Relaxed point defects in WAlSi (P3212)

Each is one defect in a periodic cell, named by the atoms that it adds and removes. Nearby atoms may have rearranged, and its site needn't be the most stable one. Unless it was free, the lattice is the bulk crystal's, which may come from another functional.

One W vacancy (Al24Si24W23), relaxed in LDA:
71
Lattice="4.6896 8.1226 0 4.6896 -8.1226 0 0 0 -13.0682" pbc="T T T"
Al 5.865 -2.027 -13.063
W 3.575 -0.643 -13.067
Al 3.517 2.036 -13.052
Si 3.563 4.769 -13.062
W 5.898 -4.708 -13.046
Si 3.592 -3.366 -13.036
Si 7.055 2.736 -10.95
W 4.698 -6.851 -10.918
W 2.333 -2.753 -10.907
W 7.008 -2.788 -10.883
Si 4.678 -1.439 -10.884
Al 2.358 -0.003 -10.886
Al 7.025 0 -10.907
W 4.712 1.318 -10.867
Si 2.317 2.645 -10.864
Al 4.703 4.052 -10.884
Si 4.694 6.697 -10.897
Al 4.6 -4.158 -10.718
Si 8.201 0.58 -8.764
Al 5.774 -6.041 -8.712
Si 5.943 -3.331 -8.66
Al 3.509 -2.106 -8.722
W 1.137 -0.655 -8.72
W 5.822 -0.654 -8.712
Si 3.461 0.709 -8.712
Al 5.923 2.076 -8.702
W 3.48 3.404 -8.704
Si 5.805 4.771 -8.712
Al 3.55 6.073 -8.712
Al 3.556 -5.966 -6.707
W 3.559 -0.679 -6.557
Si 1.213 0.732 -6.56
W 5.937 -4.705 -6.506
Si 3.503 -3.417 -6.474
Al 1.187 -2.038 -6.541
Al 5.857 -2.023 -6.517
W 8.263 -0.614 -6.541
Si 5.93 0.73 -6.54
Al 3.527 2.021 -6.539
W 5.895 3.417 -6.517
Si 3.581 4.77 -6.527
W 4.681 -6.815 -4.378
Si 4.672 -1.41 -4.351
Al 2.34 -0.002 -4.373
Al 7.033 -0.005 -4.362
W 4.69 1.287 -4.358
Si 7.055 2.633 -4.388
Si 4.686 6.714 -4.362
Al 4.691 -4.059 -4.343
W 7.033 -2.761 -4.35
W 2.34 -2.747 -4.317
Si 2.348 2.642 -4.346
Al 4.702 4.05 -4.347
Al 5.843 -6.081 -2.178
W 3.455 -4.702 -2.178
Si 5.811 -3.358 -2.165
Al 3.513 -2.027 -2.154
Al 8.198 -2.025 -2.178
W 1.121 -0.642 -2.18
W 5.813 -0.649 -2.178
Si 3.457 0.712 -2.178
Si 8.158 0.708 -2.191
Al 5.857 2.033 -2.202
W 3.461 3.412 -2.176
Si 5.799 4.774 -2.178
Al 1.188 -2.036 -0.009
W 8.253 -0.649 -0.006
Si 1.231 0.707 -0.01
Si 5.902 0.72 -0.005
Al 8.206 2.028 -0.013
W 5.894 3.409 -0.039

One Al vacancy (Al23Si24W24), relaxed in LDA:
71
Lattice="4.6896 8.1226 0 4.6896 -8.1226 0 0 0 -13.0682" pbc="T T T"
W 5.921 -4.712 -13.062
Si 3.577 -3.363 -13.063
W 3.573 -0.655 -13.061
W 8.262 -0.648 -13.06
Si 1.226 0.698 -13.06
Si 5.923 0.699 -13.057
W 5.918 3.404 -13.063
Si 3.574 4.759 -13.063
Al 3.545 -6.091 -13.047
Al 3.518 2.036 -13.032
W 4.711 -6.856 -10.858
Al 4.678 -4.121 -10.885
W 2.334 -2.788 -10.883
W 7.025 -2.794 -10.887
Si 4.688 -1.444 -10.883
Al 2.344 -0.03 -10.885
Al 7.054 -0.02 -10.862
W 4.696 1.264 -10.87
Si 7.026 2.627 -10.876
Al 4.669 4.008 -10.891
Si 4.676 6.671 -10.894
Si 2.271 2.599 -10.799
W 3.424 -4.684 -8.712
Si 5.781 -3.465 -8.734
Al 3.496 -2.011 -8.72
Al 8.145 -1.995 -8.712
W 1.086 -0.634 -8.726
W 5.762 -0.619 -8.712
Si 3.339 0.78 -8.712
Si 8.236 0.787 -8.69
Al 5.834 2.04 -8.705
W 3.437 3.437 -8.698
Si 5.757 4.799 -8.712
W 5.948 -4.713 -6.567
Al 5.889 -2.038 -6.563
W 3.598 -0.638 -6.554
Si 1.229 0.794 -6.625
Al 3.563 -6.052 -6.539
Si 3.583 -3.337 -6.548
Al 1.208 -1.986 -6.533
W 8.277 -0.625 -6.537
Si 5.939 0.724 -6.542
Al 3.543 2.047 -6.539
W 5.927 3.434 -6.541
Si 3.595 4.799 -6.531
W 4.696 -6.833 -4.362
Al 4.703 -4.086 -4.377
W 2.355 -2.766 -4.361
W 7.036 -2.77 -4.364
Si 4.701 -1.417 -4.367
Al 2.341 -0.004 -4.392
Al 7.041 -0.013 -4.356
W 4.699 1.295 -4.363
Si 7.046 2.646 -4.361
Si 2.353 2.651 -4.364
Al 4.698 4.051 -4.354
Si 4.7 6.709 -4.361
W 3.481 -4.717 -2.178
Si 5.815 -3.362 -2.181
Al 3.521 -2.029 -2.181
W 1.137 -0.652 -2.185
W 5.824 -0.655 -2.178
Si 3.471 0.704 -2.178
Si 8.164 0.707 -2.175
Al 1.175 2.029 -2.178
Al 5.863 2.027 -2.175
W 3.478 3.403 -2.171
Si 5.821 4.762 -2.178
Al 3.52 6.091 -2.178
Al 1.186 -2.033 -0.003
Al 5.876 -2.03 0

One Si vacancy (Al24Si23W24), relaxed in LDA:
71
Lattice="4.6896 8.1226 0 4.6896 -8.1226 0 0 0 -13.0682" pbc="T T T"
W 5.918 -4.709 -13.056
Si 3.576 -3.367 -13.059
Al 5.872 -2.028 -13.066
W 8.261 -0.647 -13.067
Si 1.219 0.699 -13.056
W 5.917 3.403 -13.065
Si 3.571 4.758 -13.067
Al 3.548 -6.091 -13.042
Al 3.508 2.041 -13.043
Al 4.671 -4.133 -10.879
W 2.322 -2.803 -10.881
W 7.016 -2.806 -10.891
Si 4.672 -1.436 -10.871
Al 2.327 -0.064 -10.899
Al 7.042 -0.029 -10.871
W 4.698 1.259 -10.919
Si 7.012 2.612 -10.872
Al 4.661 3.993 -10.892
Si 4.652 6.649 -10.911
W 4.707 -6.87 -10.841
Si 2.284 2.589 -10.783
W 3.396 -4.669 -8.712
Si 5.744 -3.419 -8.735
Al 3.456 -1.958 -8.711
Al 8.119 -1.98 -8.712
W 1.011 -0.646 -8.746
W 5.766 -0.622 -8.712
Al 3.251 0.83 -8.712
Si 8.177 0.796 -8.69
Al 5.768 2.046 -8.714
W 3.409 3.508 -8.679
Si 5.732 4.812 -8.712
W 5.958 -4.703 -6.584
Si 3.588 -3.319 -6.553
Al 5.89 -2.024 -6.554
Si 5.925 0.732 -6.554
Si 1.244 0.788 -6.642
Al 3.569 -6.041 -6.545
Al 1.216 -1.972 -6.533
W 3.603 -0.638 -6.505
W 8.282 -0.612 -6.534
Al 3.564 2.077 -6.525
W 5.933 3.451 -6.544
Si 3.601 4.829 -6.514
W 4.692 -6.833 -4.369
Al 4.704 -4.089 -4.383
W 2.356 -2.765 -4.36
W 7.035 -2.77 -4.358
Si 4.701 -1.425 -4.355
Al 2.331 0.002 -4.381
Al 7.036 -0.011 -4.359
W 4.696 1.29 -4.358
Si 7.049 2.647 -4.366
Si 2.348 2.655 -4.369
Al 4.699 4.051 -4.352
Si 4.699 6.711 -4.358
W 3.479 -4.717 -2.178
Si 5.81 -3.364 -2.178
Al 3.516 -2.032 -2.178
W 1.133 -0.65 -2.181
W 5.821 -0.654 -2.178
Si 3.467 0.705 -2.178
Si 8.163 0.711 -2.178
Al 1.172 2.03 -2.178
Al 5.863 2.031 -2.178
W 3.474 3.404 -2.175
Si 5.82 4.762 -2.178
Al 3.518 6.091 -2.178
Al 1.186 -2.034 -0.005
W 3.575 -0.651 0.001
Si 5.929 0.702 -0.002
